Relaxed structures from a DFT study of these cases:
- tricarbonyl(trimethylenemethane)ruthenium adsorbed on a full inhibitor layer of butyltrihydroxysilane (bound by Si(nBu)(OH)3 + H* → SiC4H11O2* + H2O; 2.8 per nm²) on amorphous SiO2 with 4.1 OH per nm²
- the reaction O-H* + Ru(tmm)(CO)3 → O-Ru(CO)3(tmm·H)* (Ru(tmm)(CO)3 = tricarbonyl(trimethylenemethane)ruthenium) at a full inhibitor layer of butyltrihydroxysilane (bound by Si(nBu)(OH)3 + H* → SiC4H11O2* + H2O; 2.8 per nm²) on amorphous SiO2 with 4.1 OH per nm²
- the reaction [C4H11O2Si]* + Ru(tmm)(CO)3 → [C4H11O2Si]Ru(tmm)(CO)2* + CO (Ru(tmm)(CO)3 = tricarbonyl(trimethylenemethane)ruthenium) at a full inhibitor layer of butyltrihydroxysilane (bound by Si(nBu)(OH)3 + H* → SiC4H11O2* + H2O; 2.8 per nm²) on amorphous SiO2 with 4.1 OH per nm²
- the reaction Ru(tmm)(CO)3 → Ru(tmm)(CO)2* + CO (Ru(tmm)(CO)3 = tricarbonyl(trimethylenemethane)ruthenium) at a full inhibitor layer of butyltrihydroxysilane (bound by Si(nBu)(OH)3 + H* → SiC4H11O2* + H2O; 2.8 per nm²) on amorphous SiO2 with 4.1 OH per nm²
- tricarbonyl(trimethylenemethane)ruthenium adsorbed on a full inhibitor layer of butyltrihydroxysilane (bound by Si(nBu)(OH)3 + H* → SiC4H11O2* + H2O; 2.8 per nm²), less one molecule per cell, on amorphous SiO2 with 4.1 OH per nm²
- the reaction O-H* + Ru(tmm)(CO)3 → O-Ru(CO)3(tmm·H)* (Ru(tmm)(CO)3 = tricarbonyl(trimethylenemethane)ruthenium) at a full inhibitor layer of butyltrihydroxysilane (bound by Si(nBu)(OH)3 + H* → SiC4H11O2* + H2O; 2.8 per nm²), less one molecule per cell, on amorphous SiO2 with 4.1 OH per nm²
- the reaction Ru(tmm)(CO)3 → Ru(tmm)(CO)2* + CO (Ru(tmm)(CO)3 = tricarbonyl(trimethylenemethane)ruthenium) at a full inhibitor layer of butyltrihydroxysilane (bound by Si(nBu)(OH)3 + H* → SiC4H11O2* + H2O; 2.8 per nm²), less one molecule per cell, on amorphous SiO2 with 4.1 OH per nm²
- the reaction [C4H11O2Si]* + Ru(tmm)(CO)3 → [C4H11O2Si]Ru(tmm)(CO)2* + CO (Ru(tmm)(CO)3 = tricarbonyl(trimethylenemethane)ruthenium) at a full inhibitor layer of butyltrihydroxysilane (bound by Si(nBu)(OH)3 + H* → SiC4H11O2* + H2O; 2.8 per nm²), less one molecule per cell, on amorphous SiO2 with 4.1 OH per nm²

They can include metastable forms and reference structures, such as a clean host or a free molecule. Learned potentials proposed many of the starting structures, and made any amorphous part.

A slab (C18H48O68RuSi32), relaxed in r2SCAN+rVV10 with the first 34 atoms held:
167
Lattice="12.0481 0 0 -0.1842 12.0409 0 0 0 30" pbc="T T F"
H 6.495 8.504 6
H 1.397 2.37 6.221
H 5.891 4.253 6.189
H 11.44 11.547 6.235
O 0.269 11.591 6.618
O 0.771 2.226 6.933
O 8.161 3.645 7.092
H 10.633 4.226 7.212
Si 6.606 3.958 7.436
Si 6.571 8.685 7.449
Si 0.771 0.764 7.654
O 7.192 10.182 7.744
H 2.94 4.14 7.884
Si 9.444 3.98 8.027
O 5.941 2.668 8.148
O 7.549 7.546 8.092
O 5.076 8.57 8.086
O 2.237 0.405 8.21
O 6.488 5.182 8.481
O 9.145 0.083 8.704
O 11.695 0.874 8.784
O 9.067 5.368 8.81
O 3.884 10.753 8.875
O 9.703 2.679 8.951
Si 7.654 6.183 8.968
Si 7.948 10.878 9.001
Si 3.326 0.06 9.346
Si 10.2 1.178 9.301
Si 4.285 9.267 9.312
O 8.806 9.659 9.647
O 2.968 8.441 9.835
O 6.863 11.426 10.101
O 5.329 9.28 10.562
O 2.308 11.819 10.685
Si 3.024 4.307 9.336
O 3.015 5.901 9.495
O 4.471 1.167 9.662
Si 5.372 2.514 9.675
O 4.394 3.752 9.987
O 1.815 3.612 10.166
O 7.298 6.482 10.505
Si 2.84 7.032 10.605
O 6.531 2.618 10.828
O 10.33 1.08 10.899
Si 9.206 9.492 11.21
O 1.41 6.783 11.336
O 10.683 10.049 11.449
O 11.739 3.253 11.539
O 4.13 7.047 11.617
Si 1.307 3.323 11.677
O 9.028 7.98 11.717
Si 7.097 11.48 11.708
O 9.05 3.166 11.821
Si 10.467 2.335 11.911
Si 7.691 7.089 11.942
Si 4.983 8.421 11.93
Si 7.6 2.42 12.04
Si 2.009 0.304 12.132
O 7.952 0.849 12.068
O 8.171 10.353 12.102
O 1.988 1.942 12.229
O 0.304 11.883 12.331
O 6.417 7.947 12.519
O 1.678 4.568 12.683
O 5.848 11.295 12.713
Si 1.149 6.118 12.809
Si 11.437 10.631 12.754
O 3.987 9.265 12.876
O 8.072 5.923 12.961
O 0.336 9.405 13.205
H 4.712 5.899 13.344
O 2.739 11.626 13.259
O 10.717 1.822 13.402
O 11.694 6.085 13.43
O 7.174 2.76 13.566
H 9.301 3.816 13.784
O 1.907 7.19 13.783
O 10.362 11.223 13.834
Si 3.357 10.294 13.969
O 4.969 5.301 14.052
Si 1.114 8.529 14.33
Si 5.959 11.265 14.372
Si 10.364 0.681 14.498
Si 8.511 5.74 14.513
H 7.978 10.264 14.463
O 9.303 4.309 14.613
O 6.268 0.731 14.896
O 8.834 1.002 14.918
Si 7.432 1.841 14.918
O 2.254 9.529 14.886
O 7.111 10.263 14.879
O 4.548 10.74 14.941
H 1.374 3.117 14.97
Si 11.247 6.565 14.961
O 9.65 6.819 14.952
H 5.338 8.173 15.078
O -0.055 7.978 15.292
O 7.219 5.843 15.428
Si 5.568 5.849 15.472
O 0.644 3.089 15.596
H 2.624 0.821 15.701
O 11.405 0.771 15.701
H 0.029 4.576 15.865
C 5.055 7.553 15.937
H 3.965 7.627 16.024
O 11.741 5.488 16.07
O 7.23 2.733 16.231
H 9.793 3.706 16.305
H 5.416 3.844 16.426
Si 0.469 1.683 16.499
O 5.137 4.751 16.612
C 2.097 0.841 16.665
H 4.896 1.068 16.926
H 1.752 11.835 16.942
O 9.655 3.22 17.132
H 1.888 7.641 17.115
H 6.801 7.838 17.195
C 5.741 8.108 17.199
H 5.711 9.202 17.166
H 3.033 2.625 17.468
Si 8.091 3.107 17.617
H 3.763 10.903 17.637
C 2.956 1.56 17.722
H 7.7 12.032 17.708
H 6.69 4.846 17.847
C 4.362 0.989 17.879
H 2.516 5.39 17.897
H 9.529 0.501 18.043
O 11.969 2.066 17.957
H 11.099 2.505 17.954
C 1.291 7.774 18.011
O 9.091 7.408 18.101
O 7.536 4.516 18.179
C 10.151 6.966 18.164
H 0.92 8.775 18.197
Ru 11.825 6.119 18.331
C 4.212 11.586 18.362
C 8.53 0.419 18.488
H 4.992 6.546 18.491
C 5.09 7.637 18.494
H 4.066 8.024 18.536
H 8.304 9.699 18.475
H 5.24 11.252 18.523
H 4.901 1.621 18.592
H 2.435 1.522 18.683
C 1.912 5.563 18.783
C 8.022 1.799 18.898
H 9.947 10.203 18.859
C 1.53 6.897 19.105
C 11.039 4.687 19.239
H 7 1.73 19.287
C 8.929 10.133 19.256
H 3.675 11.473 19.308
H 2.016 4.837 19.58
H 8.623 2.182 19.732
H 6.867 7.643 19.732
C 5.865 8.077 19.727
C 8.409 11.497 19.665
H 5.975 9.164 19.755
O 10.591 3.911 19.966
C 0.524 6.985 20.14
H 8.943 9.429 20.089
H 7.409 11.402 20.104
H 0.109 7.96 20.37
H 9.044 11.934 20.444
H 5.358 7.77 20.644
H 0.583 6.299 20.977

A slab (C12H42O66Si32), relaxed in r2SCAN+rVV10 with the first 34 atoms held:
152
Lattice="12.0481 0 0 -0.1842 12.0409 0 0 0 30" pbc="T T F"
H 6.495 8.504 6
H 1.397 2.37 6.221
H 5.891 4.253 6.189
H 11.44 11.547 6.235
O 0.269 11.591 6.618
O 0.771 2.226 6.933
O 8.161 3.645 7.092
H 10.633 4.226 7.212
Si 6.606 3.958 7.436
Si 6.571 8.685 7.449
Si 0.771 0.764 7.654
O 7.192 10.182 7.744
H 2.94 4.14 7.884
Si 9.444 3.98 8.027
O 5.941 2.668 8.148
O 7.549 7.546 8.092
O 5.076 8.57 8.086
O 2.237 0.405 8.21
O 6.488 5.182 8.481
O 9.145 0.083 8.704
O 11.695 0.874 8.784
O 9.067 5.368 8.81
O 3.884 10.753 8.875
O 9.703 2.679 8.951
Si 7.654 6.183 8.968
Si 7.948 10.878 9.001
Si 3.326 0.06 9.346
Si 10.2 1.178 9.301
Si 4.285 9.267 9.312
O 8.806 9.659 9.647
O 2.968 8.441 9.835
O 6.863 11.426 10.101
O 5.329 9.28 10.562
O 2.308 11.819 10.685
Si 3.018 4.296 9.334
O 2.981 5.888 9.481
O 4.468 1.169 9.664
Si 5.369 2.517 9.672
O 4.393 3.755 9.987
O 1.82 3.57 10.16
O 7.307 6.466 10.51
Si 2.856 7.027 10.592
O 6.534 2.62 10.818
O 10.326 1.083 10.901
Si 9.215 9.48 11.209
O 1.427 6.794 11.336
O 11.731 3.255 11.534
O 10.695 10.019 11.483
O 4.158 7.026 11.569
Si 1.3 3.3 11.668
O 9.041 7.965 11.708
Si 7.102 11.471 11.706
Si 10.464 2.333 11.922
O 9.042 3.159 11.864
Si 7.683 7.102 11.939
Si 4.99 8.392 11.923
Si 7.585 2.415 12.041
Si 2.014 0.273 12.145
O 7.942 0.847 12.069
O 8.192 10.358 12.103
O 1.958 1.915 12.251
O 0.326 11.811 12.367
O 6.456 8.019 12.485
O 1.686 4.551 12.663
O 5.856 11.276 12.713
Si 1.165 6.104 12.788
Si 11.43 10.588 12.805
O 3.969 9.236 12.851
O 8.006 5.959 13.006
O 0.274 9.339 13.316
O 2.754 11.603 13.273
O 10.762 1.809 13.403
O 11.71 6.106 13.397
O 7.09 2.751 13.549
O 1.949 7.143 13.791
H 9.227 3.914 13.863
O 10.361 11.224 13.868
Si 3.372 10.254 13.959
H 7.96 10.202 14.349
H 3.93 6.634 14.437
Si 1.134 8.464 14.382
Si 5.969 11.244 14.368
Si 10.349 0.692 14.502
O 4.888 6.525 14.456
Si 8.462 5.843 14.557
O 9.091 4.344 14.715
H 1.367 2.834 14.762
O 6.249 0.71 14.908
O 8.812 1.043 14.863
Si 7.394 1.844 14.9
O 9.675 6.875 14.906
O 2.283 9.478 14.89
O 7.157 10.282 14.875
O 4.571 10.678 14.934
Si 11.252 6.499 14.952
O 0.051 7.838 15.4
O 0.808 2.984 15.529
O 7.232 6.112 15.533
O 11.325 0.81 15.758
H 0.024 4.52 15.776
H 3.605 1.631 15.946
Si 5.646 6.317 15.891
O 11.541 5.315 15.989
H 1.822 11.878 16.12
O 7.204 2.727 16.222
H 5.349 4.11 16.174
Si 0.444 1.692 16.52
H 5.951 8.575 16.524
O 5.14 4.933 16.633
H 9.709 3.985 16.656
C 1.922 0.64 16.859
C 3.254 1.405 16.96
C 5.448 7.745 17.034
H 4.392 8.036 17.092
H 7.67 11.98 17.183
H 8.307 9.528 17.342
H 4.212 11.656 17.312
O 9.517 3.386 17.391
H 5.309 1.096 17.498
H 3.104 2.372 17.455
H 9.502 0.381 17.584
C 4.341 0.633 17.71
Si 7.955 2.974 17.689
H 1.703 0.137 17.809
H 9.955 9.986 17.771
O 11.93 2.298 17.896
H 11.057 2.738 17.872
C 8.516 0.188 18.021
H 6.364 4.524 17.977
C 8.96 9.788 18.18
O 7.146 4.165 18.427
H 6.979 7.025 18.405
C 6.022 7.558 18.449
C 8.011 1.449 18.728
H 9.034 8.915 18.829
H 6.25 8.54 18.878
C 8.432 11.007 18.926
H 4.773 5.87 18.956
H 7.015 1.278 19.149
C 4.119 0.598 19.216
H 7.444 10.791 19.35
C 5.079 6.824 19.396
H 3.156 0.155 19.478
H 4.16 7.412 19.503
H 4.142 1.606 19.637
H 8.656 1.677 19.586
H 4.891 0.009 19.716
H 9.085 11.24 19.774
H 6.593 5.952 20.668
C 5.707 6.583 20.76
H 6.011 7.525 21.224
H 5.012 6.087 21.439

A slab (C12H42O66Si32), relaxed in r2SCAN+rVV10 with the first 34 atoms held:
152
Lattice="12.0481 0 0 -0.1842 12.0409 0 0 0 30" pbc="T T F"
H 6.495 8.504 6
H 1.397 2.37 6.221
H 5.891 4.253 6.189
H 11.44 11.547 6.235
O 0.269 11.591 6.618
O 0.771 2.226 6.933
O 8.161 3.645 7.092
H 10.633 4.226 7.212
Si 6.606 3.958 7.436
Si 6.571 8.685 7.449
Si 0.771 0.764 7.654
O 7.192 10.182 7.744
H 2.94 4.14 7.884
Si 9.444 3.98 8.027
O 5.941 2.668 8.148
O 7.549 7.546 8.092
O 5.076 8.57 8.086
O 2.237 0.405 8.21
O 6.488 5.182 8.481
O 9.145 0.083 8.704
O 11.695 0.874 8.784
O 9.067 5.368 8.81
O 3.884 10.753 8.875
O 9.703 2.679 8.951
Si 7.654 6.183 8.968
Si 7.948 10.878 9.001
Si 3.326 0.06 9.346
Si 10.2 1.178 9.301
Si 4.285 9.267 9.312
O 8.806 9.659 9.647
O 2.968 8.441 9.835
O 6.863 11.426 10.101
O 5.329 9.28 10.562
O 2.308 11.819 10.685
Si 3.014 4.297 9.332
O 2.992 5.89 9.484
O 4.468 1.169 9.664
Si 5.368 2.517 9.675
O 4.384 3.751 9.987
O 1.806 3.581 10.152
O 7.305 6.441 10.525
Si 2.854 7.029 10.591
O 6.509 2.626 10.845
O 10.322 1.082 10.902
Si 9.224 9.472 11.202
O 1.419 6.792 11.324
O 11.708 3.267 11.527
O 10.719 9.977 11.462
O 4.143 7.032 11.589
Si 1.274 3.303 11.654
O 9.023 7.957 11.696
Si 7.115 11.453 11.711
O 9.024 3.158 11.805
Si 10.439 2.345 11.918
Si 7.653 7.122 11.94
Si 4.952 8.419 11.925
Si 7.587 2.424 12.048
Si 2.004 0.279 12.138
O 7.903 0.846 12.095
O 8.231 10.372 12.087
O 1.924 1.917 12.238
O 0.336 11.769 12.348
O 6.427 8.058 12.474
O 1.666 4.546 12.659
O 3.875 9.308 12.747
O 5.881 11.194 12.726
Si 1.159 6.102 12.771
Si 11.441 10.548 12.787
O 7.934 6.063 13.118
O 0.252 9.281 13.315
O 2.74 11.652 13.299
O 10.752 1.795 13.389
O 11.702 6.128 13.377
O 7.15 2.748 13.588
O 1.955 7.126 13.781
Si 3.338 10.267 13.928
O 10.408 11.193 13.866
Si 1.137 8.442 14.38
Si 5.977 11.168 14.375
Si 10.372 0.654 14.474
H 3.751 7.023 14.528
O 4.659 7.342 14.605
Si 8.255 6.362 14.686
H 1.272 2.912 14.752
O 9.697 7.073 14.844
O 6.279 0.639 14.901
O 8.841 0.973 14.874
Si 7.429 1.758 14.873
Si 11.212 6.528 14.909
H 7.226 9.339 14.872
O 2.262 9.485 14.875
O 4.554 10.63 14.907
O 7.198 10.302 14.959
O 7.137 7.351 15.325
H 7.555 4.401 15.438
O 0.106 7.775 15.431
O 8.347 4.955 15.47
O 0.768 3.043 15.56
O 11.341 0.814 15.741
H 11.91 4.522 15.748
O 11.289 5.266 15.9
Si 5.608 7.018 15.884
H 3.572 1.797 16.031
H 1.838 11.971 16.078
O 7.279 2.635 16.215
O 5.472 5.428 16.204
Si 0.421 1.722 16.514
C 1.914 0.691 16.858
H 9.576 4.191 16.917
C 3.236 1.463 17.018
H 5.893 5.028 16.983
H 5.686 9.131 17.011
H 4.213 11.7 17.17
H 7.675 11.951 17.217
C 5.314 8.149 17.323
H 8.346 9.505 17.382
H 5.302 1.122 17.487
H 4.237 8.282 17.475
H 9.493 0.383 17.629
H 3.08 2.373 17.608
O 9.436 3.489 17.577
C 4.342 0.631 17.669
Si 7.91 2.913 17.7
H 1.683 0.136 17.775
H 9.983 9.991 17.807
O 11.876 2.3 17.896
H 11.012 2.752 17.876
C 8.51 0.167 18.06
O 6.86 4.072 18.234
C 8.994 9.777 18.219
H 6.984 7.309 18.443
C 5.984 7.72 18.64
C 7.97 1.414 18.776
H 4.945 5.832 18.801
H 9.086 8.908 18.873
C 8.443 10.987 18.965
H 6.991 4.455 19.106
C 4.15 0.435 19.167
H 6.969 1.216 19.176
H 6.151 8.598 19.272
C 5.17 6.7 19.428
H 7.456 10.754 19.383
H 3.008 12.004 19.397
H 8.605 1.647 19.639
H 4.749 11.843 19.589
H 4.176 1.394 19.693
H 4.198 7.136 19.681
H 9.089 11.229 19.816
H 6.885 5.891 20.506
C 5.871 6.257 20.706
H 5.32 5.47 21.221
H 5.989 7.092 21.4

A slab (C19H48O69RuSi32), relaxed in r2SCAN+rVV10 with the first 34 atoms held:
169
Lattice="12.0481 0 0 -0.1842 12.0409 0 0 0 30" pbc="T T F"
H 6.495 8.504 6
H 1.397 2.37 6.221
H 5.891 4.253 6.189
H 11.44 11.547 6.236
O 0.269 11.591 6.618
O 0.771 2.226 6.933
O 8.161 3.645 7.092
H 10.633 4.226 7.212
Si 6.606 3.958 7.436
Si 6.571 8.685 7.449
Si 0.771 0.764 7.654
O 7.192 10.182 7.744
H 2.94 4.14 7.884
Si 9.444 3.98 8.027
O 5.941 2.668 8.148
O 7.549 7.546 8.092
O 5.076 8.57 8.086
O 2.237 0.405 8.21
O 6.488 5.182 8.481
O 9.145 0.083 8.704
O 11.695 0.874 8.784
O 9.067 5.368 8.81
O 3.884 10.753 8.875
O 9.703 2.679 8.951
Si 7.654 6.183 8.968
Si 7.948 10.878 9.001
Si 3.326 0.06 9.346
Si 10.2 1.178 9.301
Si 4.285 9.267 9.312
O 8.806 9.659 9.647
O 2.968 8.441 9.835
O 6.863 11.426 10.101
O 5.329 9.28 10.562
O 2.308 11.819 10.685
Si 3.017 4.3 9.333
O 2.995 5.893 9.469
O 4.468 1.168 9.663
Si 5.365 2.517 9.668
O 4.391 3.754 9.987
O 1.818 3.586 10.165
O 7.314 6.466 10.513
Si 2.857 7.024 10.586
O 6.535 2.621 10.806
O 10.324 1.093 10.904
Si 9.215 9.487 11.211
O 1.42 6.783 11.314
O 11.735 3.264 11.536
O 10.689 10.043 11.491
O 4.155 7.022 11.569
Si 1.306 3.309 11.677
O 9.04 7.973 11.714
Si 7.1 11.474 11.704
Si 10.46 2.353 11.915
O 9.034 3.171 11.852
Si 7.685 7.105 11.942
Si 4.982 8.391 11.924
Si 7.579 2.424 12.033
Si 2.017 0.283 12.145
O 7.93 0.853 12.077
O 8.193 10.366 12.103
O 1.971 1.923 12.244
O 0.323 11.836 12.374
O 6.448 8.01 12.487
O 1.695 4.561 12.669
O 5.849 11.257 12.697
Si 1.168 6.113 12.778
O 3.948 9.243 12.83
Si 11.417 10.622 12.813
O 8.017 5.962 13.01
O 0.248 9.372 13.338
O 2.756 11.612 13.276
O 10.739 1.851 13.409
O 11.716 6.101 13.399
O 7.067 2.771 13.532
O 1.936 7.181 13.756
H 9.264 3.902 13.926
O 10.347 11.269 13.874
Si 3.369 10.254 13.953
H 7.99 10.247 14.344
Si 5.968 11.229 14.35
Si 1.127 8.482 14.376
Si 10.318 0.736 14.504
Si 8.465 5.857 14.564
O 4.871 6.752 14.629
H 3.908 6.778 14.689
O 9.063 4.345 14.758
O 6.221 0.703 14.865
O 8.783 1.092 14.872
Si 7.341 1.859 14.883
O 9.691 6.873 14.903
O 2.276 9.494 14.892
O 7.18 10.299 14.863
O 4.583 10.646 14.922
Si 11.266 6.501 14.952
H 1.688 2.851 15.202
O 0.054 7.845 15.4
O 7.246 6.144 15.539
O 0.896 2.966 15.735
O 11.29 0.873 15.764
H 0.08 4.553 15.844
H 3.373 0.96 15.864
O 11.551 5.325 15.999
Si 5.713 6.481 16.007
O 7.089 2.723 16.206
H 5.145 4.318 16.278
H 9.467 3.866 16.519
Si 0.361 1.685 16.648
H 6.31 8.679 16.64
H 1.366 11.609 16.731
O 5.147 5.14 16.78
C 3.159 1.004 16.94
C 2.413 6.605 17.002
H 7.75 11.857 17.143
C 1.711 0.55 17.191
H 3.288 2.049 17.243
C 5.759 7.898 17.178
H 5.182 0.386 17.299
H 4.756 8.31 17.337
H 8.67 9.499 17.324
O 9.346 3.388 17.358
H 9.518 0.455 17.53
H 3.829 11.135 17.454
C 4.187 0.15 17.689
H 10.716 2.739 17.749
Si 7.798 2.902 17.696
H 10.258 10.163 17.712
O 11.617 2.335 17.914
C 8.566 0.15 17.975
H 6.268 4.511 18.08
O 2.209 6.893 18.07
C 9.304 9.848 18.144
H 1.551 0.402 18.265
H 7.3 6.94 18.388
O 6.983 4.02 18.52
C 6.432 7.597 18.531
C 7.916 1.345 18.678
H 10.763 5.285 18.794
H 9.5 8.998 18.8
H 6.834 8.526 18.947
C 8.645 11.002 18.891
H 6.912 1.087 19.031
O 3.252 3.968 18.985
H 5.009 6.085 19.144
C 4.169 0.363 19.197
C 2.166 3.644 19.224
H 7.701 10.673 19.341
H 4.37 1.407 19.449
H 0.237 6.093 19.446
C 11.568 5.288 19.522
H 3.209 0.095 19.64
H 8.484 1.593 19.584
C 5.491 6.976 19.557
H 9.284 11.324 19.72
H 4.742 11.788 19.686
Ru 0.434 3.242 19.807
H 4.681 7.686 19.764
H 9.642 3.547 20.128
C 0.865 1.619 20.65
H 6.991 5.873 20.656
C 10.483 3.55 20.813
C 11.357 4.674 20.789
C 6.215 6.617 20.847
O 1.123 0.674 21.259
H 6.692 7.497 21.287
H 1.275 5.262 21.521
C 0.517 4.488 21.558
H 5.53 6.202 21.588
H 10.355 2.999 21.736
H 0.452 3.95 22.496

A slab (C18H48O68RuSi32), relaxed in r2SCAN+rVV10 with the first 34 atoms held:
167
Lattice="12.0481 0 0 -0.1842 12.0409 0 0 0 30" pbc="T T F"
H 6.495 8.504 6
H 1.397 2.37 6.221
H 5.891 4.253 6.189
H 11.44 11.547 6.236
O 0.269 11.591 6.618
O 0.771 2.226 6.933
O 8.161 3.645 7.092
H 10.633 4.226 7.212
Si 6.606 3.958 7.436
Si 6.571 8.685 7.449
Si 0.771 0.764 7.654
O 7.192 10.182 7.744
H 2.94 4.14 7.884
Si 9.444 3.98 8.027
O 5.941 2.668 8.148
O 7.549 7.546 8.092
O 5.076 8.57 8.086
O 2.237 0.405 8.21
O 6.488 5.182 8.481
O 9.145 0.083 8.704
O 11.695 0.874 8.784
O 9.067 5.368 8.81
O 3.884 10.753 8.875
O 9.703 2.679 8.951
Si 7.654 6.183 8.968
Si 7.948 10.878 9.001
Si 3.326 0.06 9.346
Si 10.2 1.178 9.301
Si 4.285 9.267 9.312
O 8.806 9.659 9.647
O 2.968 8.441 9.835
O 6.863 11.426 10.101
O 5.329 9.28 10.562
O 2.308 11.819 10.685
Si 3.006 4.294 9.331
O 2.984 5.889 9.464
O 4.466 1.167 9.659
Si 5.358 2.518 9.665
O 4.38 3.752 9.985
O 1.803 3.583 10.156
O 7.318 6.461 10.514
Si 2.86 7.023 10.577
O 6.522 2.616 10.803
O 10.331 1.098 10.907
Si 9.209 9.486 11.215
O 1.42 6.805 11.304
O 11.723 3.276 11.542
O 10.678 10.045 11.518
O 4.161 7.016 11.555
Si 1.296 3.304 11.672
O 9.042 7.97 11.716
Si 7.096 11.482 11.704
O 9.012 3.177 11.8
Si 10.435 2.373 11.905
Si 7.691 7.094 11.944
Si 4.99 8.382 11.919
Si 7.571 2.432 12.025
Si 2.013 0.279 12.145
O 7.931 0.858 12.08
O 8.181 10.364 12.105
O 1.96 1.916 12.222
O 0.325 11.82 12.39
O 6.459 8.012 12.479
O 1.692 4.569 12.644
O 5.842 11.27 12.696
Si 1.163 6.113 12.751
O 3.953 9.223 12.835
Si 11.4 10.629 12.841
O 8.02 5.948 13.012
O 2.753 11.594 13.268
O 10.699 1.899 13.418
O 11.703 6.116 13.356
O 0.192 9.362 13.403
O 7.03 2.77 13.516
O 1.931 7.163 13.758
Si 3.365 10.241 13.947
O 10.338 11.309 13.892
H 9.709 3.998 14.344
H 7.942 10.203 14.291
Si 5.956 11.241 14.347
O 4.876 6.618 14.401
H 3.915 6.68 14.362
Si 1.114 8.461 14.391
Si 10.291 0.776 14.512
Si 8.432 5.825 14.573
O 6.204 0.71 14.88
O 8.757 1.119 14.89
Si 7.314 1.881 14.873
O 8.949 4.296 14.855
Si 11.26 6.46 14.919
O 9.684 6.82 14.898
O 2.273 9.471 14.887
O 7.171 10.311 14.856
O 4.574 10.643 14.917
O 0.079 7.761 15.423
O 7.194 6.145 15.52
O 11.243 0.948 15.783
H 0.112 4.495 15.821
Si 5.596 6.346 15.846
H 3.219 0.606 15.931
O 0.986 2.856 15.877
O 11.476 5.186 15.874
H 1.909 3.041 16.079
H 5.421 4.133 16.111
O 7.034 2.749 16.198
O 5.056 4.938 16.505
H 5.939 8.577 16.562
H 9.439 3.923 16.691
Si 0.323 1.612 16.758
H 1.123 11.441 16.903
C 3.051 0.679 17.011
C 5.37 7.754 17.012
H 4.323 8.083 16.987
H 7.62 11.926 17.098
C 1.575 0.377 17.324
H 3.298 1.708 17.293
H 8.301 9.488 17.292
H 4.848 11.988 17.359
O 9.291 3.347 17.46
H 3.615 10.752 17.476
H 9.375 0.371 17.698
Si 7.712 2.919 17.706
C 3.84 11.791 17.74
H 10.673 2.639 17.877
H 9.877 9.972 17.923
C 8.352 0.135 18.013
O 11.556 2.211 18.047
H 6.104 4.448 18.087
C 8.844 9.747 18.205
H 1.436 0.283 18.405
O 6.932 4.115 18.462
H 11.123 5.347 18.51
H 6.74 6.938 18.495
C 5.809 7.515 18.466
C 7.719 1.358 18.686
H 4.425 5.891 18.78
H 8.862 8.864 18.847
O 3.451 3.57 18.906
H 6.039 8.476 18.939
C 8.202 10.939 18.903
H 6.685 1.139 18.978
H 0.702 6.04 19.024
C 2.331 3.391 19.141
C 11.945 5.341 19.217
H 7.179 10.69 19.207
C 4.745 6.801 19.294
C 3.829 11.96 19.255
H 3.857 7.443 19.35
H 4.214 0.956 19.537
H 8.243 1.579 19.626
H 4.591 11.333 19.721
H 2.871 11.681 19.697
Ru 0.572 3.256 19.755
H 8.747 11.173 19.824
H 9.85 3.914 20.077
C 11.7 4.926 20.558
H 6.09 5.785 20.649
C 10.705 3.924 20.745
C 5.228 6.455 20.694
C 0.86 1.698 20.774
H 1.693 5.367 21.177
H 5.527 7.352 21.241
C 0.853 4.699 21.327
H 4.449 5.955 21.273
O 1.057 0.802 21.471
H 10.55 3.518 21.736
H 0.756 4.298 22.329
